Relaxed structures: amorphous Co39Fe33B28

A learned potential made each cell by melting and quenching, and DFT then relaxed it at 0 K.

A cell of the glass, with its volume free (B28Co38Fe33), relaxed in r2SCAN:
99
Lattice="9.8415 0 0 0 9.8415 0 0 0 9.8415" pbc="T T T"
B 6.976 4.199 0.09
Co 2.139 1.524 0.293
Co 0.575 7.867 0.311
B 3.827 2.793 0.434
B 8.5 8.426 0.449
Co 0.392 5.428 0.597
Co 5.613 5.758 0.697
Co 9.485 0.535 0.757
B 4.429 7.647 0.761
Co 5.135 9.499 0.937
B 1.456 9.589 0.903
Fe 7.73 2.247 0.984
Fe 2.862 6.249 1.008
B 3.926 4.503 1.078
Fe 5.625 3.453 1.582
Fe 0.249 2.88 1.664
Co 7.352 9.338 1.701
Co 8.152 4.483 1.841
Co 3.968 1.34 1.938
Fe 8.607 6.847 2.058
B 1.032 6.949 2.075
Co 2.847 8.651 2.052
Co 2.742 3.346 2.23
Fe 5.655 7.46 2.418
Fe 0.169 8.842 2.504
Co 1.497 0.998 2.562
Fe 0.878 5.025 2.863
Co 4.414 5.343 2.884
Co 8.608 1.042 3.047
Co 6.153 1.074 2.971
B 7.192 2.868 3.005
Co 2.529 6.893 3.488
Fe 6.72 4.972 3.611
Fe 4.524 9.308 3.624
B 1.257 3.029 3.673
B 8.834 5.424 3.686
Fe 7.56 8.358 3.721
Fe 5.033 3.04 3.773
Co 8.933 3.41 3.994
Co 3.027 1.665 4.212
Co 0.105 7.055 4.229
B 9.524 9.058 4.434
Co 2.779 4.374 4.5
Fe 1.979 9.119 4.51
Fe 0.373 1.315 4.674
B 3.888 6.17 4.698
B 4.888 4.797 4.802
B 5.179 1.304 4.852
B 8.268 0.206 5.022
Fe 5.808 6.914 4.952
Fe 7.302 2.038 5.051
B 3.687 7.9 5.164
B 1.745 2.84 5.379
Fe 0.432 4.706 5.384
Fe 8.04 5.709 5.642
Fe 6.234 9.437 5.609
Fe 2.167 6.428 5.816
Co 8.201 8.077 5.926
Fe 3.95 0.168 6.017
Fe 4.057 2.881 5.976
Co 6.304 4.012 5.98
B 8.325 3.725 6.225
Fe 0.377 9.267 6.374
Co 2.003 1.213 6.543
B 4.664 7.964 6.616
Co 0.028 2.598 6.689
Fe 4.291 5.484 6.724
Co 0.204 6.807 6.724
Fe 8.342 0.814 7.036
Co 5.905 1.554 6.981
Fe 2.102 4.014 7.14
Co 2.642 8.409 7.125
Fe 6.431 7.308 7.335
B 5.331 3.448 7.645
B 8.269 6.4 7.632
B 6.982 9.233 7.583
Co 9.442 4.681 7.93
Co 7.563 3.015 8.115
Co 6.44 5.133 8.149
B 2.925 0.449 8.186
B 1.576 2.145 8.247
Co 3.642 2.295 8.224
B 0.925 7.993 8.166
Co 4.983 9.443 8.172
Co 8.689 8.289 8.338
Fe 2.046 6.17 8.478
Co 0.906 0.089 8.583
B 9.803 6.539 8.699
Fe 4.4 6.978 8.653
Co 4.159 4.579 8.953
Co 9.656 2.308 9.097
Fe 7.352 0.432 9.274
Fe 5.709 2.132 9.421
Fe 2.89 8.709 9.547
B 4.003 0.858 9.631
Fe 1.952 3.874 9.666
Co 8.053 6.077 9.664
Co 6.507 7.873 9.714
B 8.763 3.982 9.769

A cell of the glass, with its volume free (B28Co40Fe33), relaxed in r2SCAN:
101
Lattice="9.9042 0 0 0 9.9042 0 0 0 9.9042" pbc="T T T"
Co 5.912 6.884 0.186
Co 4.721 3.731 0.315
Co 3.595 5.874 0.286
Fe 2.672 8.372 0.316
B 1.284 2.097 0.526
Co 1.628 4.128 0.475
Co 6.973 4.417 0.453
Co 4.958 9.285 0.515
Fe 0.862 6.53 0.56
Fe 7.425 8.878 0.629
B 1.526 0.29 0.655
B 4.72 1.532 0.677
Fe 6.819 1.658 0.887
Co 9.228 4.859 0.996
B 9.211 7.898 1.131
Fe 9.275 0.621 1.346
B 3.317 0.3 1.36
Co 3.084 2.326 1.533
B 4.351 7.405 1.477
B 8.222 3.211 1.609
Fe 7.672 6.485 1.675
Co 0.985 8.711 2.057
B 1.039 4.932 2.162
Co 5.339 5.622 2.166
Co 2.546 6.483 2.237
Co 0.398 2.932 2.275
B 7.058 0.156 2.406
Co 5.027 0.783 2.546
Co 5.946 8.217 2.522
Fe 5.674 3.237 2.681
Fe 9.87 6.601 2.779
Co 3.459 8.744 2.775
Fe 3.374 4.377 2.93
Fe 1.991 0.912 3.012
Co 8.419 8.53 2.959
Fe 7.785 2.015 3.12
B 3.882 2.3 3.379
Fe 8.501 4.403 3.377
Co 9.75 0.547 3.668
B 0.305 8.36 3.979
B 7.748 0.199 4.12
Co 0.977 4.782 4.141
B 5.273 4.867 4.089
Fe 7.045 6.329 4.11
Co 4.514 6.857 4.147
B 4.966 9.195 4.096
B 0.224 2.598 4.19
Fe 1.943 7.05 4.385
Co 2.292 2.839 4.457
Fe 3.651 0.728 4.704
B 6.806 3.319 4.684
Co 6.072 1.183 4.793
Co 6.659 8.578 4.907
Fe 9.32 6.644 5.015
B 3.529 8.558 4.963
Fe 4.622 3.121 5.134
B 0.996 1.299 5.2
Co 1.607 9.273 5.25
Fe 8.487 1.858 5.377
Fe 8.955 9.112 5.498
Fe 8.517 4.476 5.82
Fe 3.669 5.184 5.764
Co 6.145 5.026 5.938
Co 0.614 3.098 6.112
B 2.526 3.553 6.446
Fe 1.207 5.441 6.405
Fe 5.368 7.179 6.357
Co 2.927 7.324 6.448
B 4.974 1.508 6.492
Co 4.74 9.458 6.521
Co 2.62 1.457 6.61
Co 7.219 0.272 6.72
Co 6.61 2.784 6.745
Co 7.727 7.189 6.713
Co 0.321 7.831 6.993
Fe 0.207 0.556 7.183
B 9.23 5.988 7.166
Fe 8.908 2.628 7.597
Fe 4.12 2.97 7.709
B 8.552 8.84 7.711
Fe 2.302 9.262 7.751
Co 7.579 4.824 8.029
B 6.452 6.65 8.127
Co 1.431 2.653 8.335
Fe 2.745 4.85 8.256
Co 5.108 5.252 8.267
Co 6.422 8.667 8.382
Co 0.143 4.778 8.534
Co 1.751 6.929 8.474
Fe 4.21 7.502 8.463
B 4.373 9.532 8.486
Fe 5.663 1.266 8.578
B 5.945 3.514 8.594
Fe 8.201 0.645 8.92
B 7.349 2.619 8.918
Fe 8.509 6.946 9.108
Co 3.161 0.969 9.35
B 0.464 1.061 9.261
Fe 0.156 8.868 9.376
B 3.016 2.989 9.502
Co 9.211 2.729 9.883

A cell of the glass, with its volume free (B28Co38Fe33), relaxed in r2SCAN:
99
Lattice="9.8411 0 0 0 9.8411 0 0 0 9.8411" pbc="T T T"
B 8.367 1.814 0.134
Co 8.873 6.896 0.051
Co 0.981 8.167 0.198
Fe 3.611 1.404 0.43
Fe 6.718 8.182 0.437
Fe 8.829 4.545 0.626
Co 0.569 2.403 0.723
B 1.13 4.294 0.701
Fe 6.828 3.123 0.8
Fe 4.479 3.689 1.149
Fe 6.335 5.687 1.212
Co 4.575 7.27 1.187
B 7.24 1.008 1.283
B 5.447 1.726 1.298
Fe 2.799 5.311 1.411
B 2.355 7.298 1.426
B 9.195 8.28 1.407
B 2.434 3.064 1.473
Co 2.808 9.262 1.622
Co 0.248 0.228 1.824
B 1.99 1.302 1.838
Co 0.556 6.147 1.776
Fe 5.252 9.48 1.972
Co 8.603 2.377 2.192
B 7.671 4.422 2.411
Fe 8.145 6.798 2.407
Co 7.752 9.233 2.386
B 4.566 5.576 2.525
Co 0.817 3.877 2.73
Co 3.904 1.677 2.768
B 0.593 1.859 2.866
Fe 0.985 8.137 2.886
Co 6.44 1.495 3.089
Co 5.781 4.033 3.074
B 9.178 5.076 3.246
Co 3.518 7.379 3.252
Fe 3.211 3.818 3.379
Co 5.947 7.654 3.53
Fe 1.836 0.369 3.939
Co 1.897 5.764 3.898
B 6.623 9.624 4.026
Fe 8.955 0.697 4.169
Fe 7.788 3.147 4.228
Fe 7.375 5.628 4.259
Co 9.747 6.724 4.432
Fe 4.323 9.707 4.432
Fe 4.509 5.542 4.631
Co 0.851 2.518 4.711
Co 8.035 8.197 4.667
Co 5.068 2.532 4.826
B 0.289 8.837 4.758
B 6.77 1.173 5.19
B 6.079 4.25 5.154
B 4.512 7.604 5.16
Fe 2.253 7.956 5.235
Co 9.684 4.503 5.33
Co 2.98 1.868 5.504
Co 2.695 4.246 5.59
Co 6.216 8.965 5.86
B 2.81 9.794 6.002
Co 8.725 2.195 6.114
B 6.634 2.683 6.143
B 8.41 6.337 6.054
Fe 6.174 6.5 6.181
Fe 0.756 0.474 6.331
Co 7.554 4.429 6.491
Co 9.641 8.008 6.485
Fe 1.218 6.025 6.55
Co 4.972 4.22 6.822
Co 3.574 6.373 6.872
Co 4.186 8.63 6.942
Fe 5.281 1.165 6.956
Fe 1.255 3.019 7.064
Fe 7.923 0.232 7.172
B 3.442 2.997 7.276
B 9.093 3.588 7.564
B 2.719 4.645 7.555
Fe 1.953 8.529 7.669
Fe 3.032 1.034 7.81
Fe 7.734 7.716 7.758
Co 9.026 5.562 7.919
B 6.042 9.055 7.958
Co 7.325 2.574 8.15
B 9.79 9.235 8.167
B 0.212 7.354 8.322
Co 9.574 1.657 8.373
Fe 5.451 7.109 8.492
Co 4.915 2.7 8.815
Co 6.427 4.636 8.762
B 0.356 3.745 8.949
Fe 4.13 5.17 9.032
Fe 1.399 5.705 8.998
Fe 2.47 3.37 9.191
B 7.215 6.311 9.2
Fe 6.275 0.803 9.321
Co 3.109 7.3 9.306
Co 4.362 9.261 9.286
Fe 1.469 0.482 9.48
Co 8.622 9.621 9.771

A cell of the glass, with its volume free (B28Co40Fe33), relaxed in r2SCAN:
101
Lattice="9.9175 0 0 0 9.9175 0 0 0 9.9175" pbc="T T T"
Fe 7.004 3.47 0.141
B 2.209 6.62 0.122
Co 7.848 5.791 0.222
Co 9.773 9.639 0.339
Co 7.331 9.347 0.502
B 2.635 2.771 0.61
Co 5.25 5.521 0.837
Fe 0.547 5.745 1.042
Fe 8.802 1.91 1.091
Fe 2.996 4.907 1.077
B 3.279 9.432 1.145
Co 3.766 7.441 1.378
Fe 1.626 0.853 1.626
Fe 4.154 1.432 1.57
Fe 1.389 8.238 1.649
B 6.841 4.824 1.746
Co 8.825 7.62 1.699
Fe 0.916 3.409 1.752
Co 6.46 7.226 1.864
Fe 5.346 9.253 1.938
Co 6.778 1.28 2.167
Fe 8.756 4.595 2.201
B 3.008 3.048 2.299
Fe 5.275 3.404 2.253
B 7.325 3.198 2.366
B 7.317 9.008 2.567
Fe 9.214 9.861 2.652
B 1.73 5.385 2.867
B 4.756 7.032 3.133
Fe 3.835 5.132 3.21
Co 3.493 9.604 3.225
Co 0.332 6.768 3.339
B 5.241 1.056 3.382
Co 8.81 2.398 3.505
Co 2.638 7.235 3.506
Fe 6.366 5.518 3.585
Co 1.348 1.967 3.726
B 2.263 3.876 3.734
B 8.601 5.609 3.934
Fe 7.985 7.687 4.05
Co 1.173 9.369 3.955
Fe 3.797 2.425 4.124
Co 0.369 4.383 4.092
Co 7.395 0.312 4.269
Co 5.697 8.366 4.347
Fe 6.447 2.591 4.4
B 9.571 0.807 4.543
B 5.123 4.126 4.492
B 2.747 0.499 4.886
B 1.014 7.74 5.006
B 3.576 4.434 5.185
B 7.515 5.96 5.228
Co 4.477 6.436 5.237
Fe 4.894 0.498 5.332
B 0.065 2.695 5.278
Fe 8.214 3.969 5.442
Fe 1.99 5.878 5.408
Co 3.035 8.425 5.418
Fe 9.461 6.338 5.64
Co 1.992 3.368 5.747
Fe 9.214 8.974 5.744
Fe 1.124 1.017 6.023
B 3.197 1.632 6.078
Co 8.443 1.578 6.077
B 0.283 4.426 6.086
Co 6.111 4.9 6.139
B 6.435 1.674 6.273
Fe 4.726 3.011 6.415
Co 6.944 9.64 6.491
Co 7.183 7.284 6.587
B 3.358 7.079 6.992
Fe 5.027 8.446 7.046
Co 1.162 7.948 7.052
Co 3.499 4.949 7.213
B 5.162 6.402 7.25
Fe 2.985 9.736 7.297
Co 9.901 2.929 7.444
B 9.181 7.189 7.421
Co 7.05 3.073 7.64
Co 5.048 1.04 7.726
Fe 8.1 5.257 7.75
Co 0.57 5.521 7.667
Co 2.563 2.412 7.832
Fe 0.63 0.234 8.114
B 2.177 6.544 8.233
Co 8.456 8.851 8.181
B 6.543 9.524 8.476
Co 5.818 5.006 8.552
Fe 8.253 1.322 8.682
Co 6.43 7.382 8.93
Co 4.026 6.682 8.984
Fe 1.855 4.274 9.086
Fe 4.422 3.24 9.272
Co 0.265 7.325 9.291
Fe 3.078 0.931 9.449
Co 2.335 8.592 9.367
Co 9.318 3.945 9.506
Fe 4.777 9.027 9.507
Co 0.826 2.038 9.601
B 8.276 7.708 9.743
Co 5.94 1.344 9.845
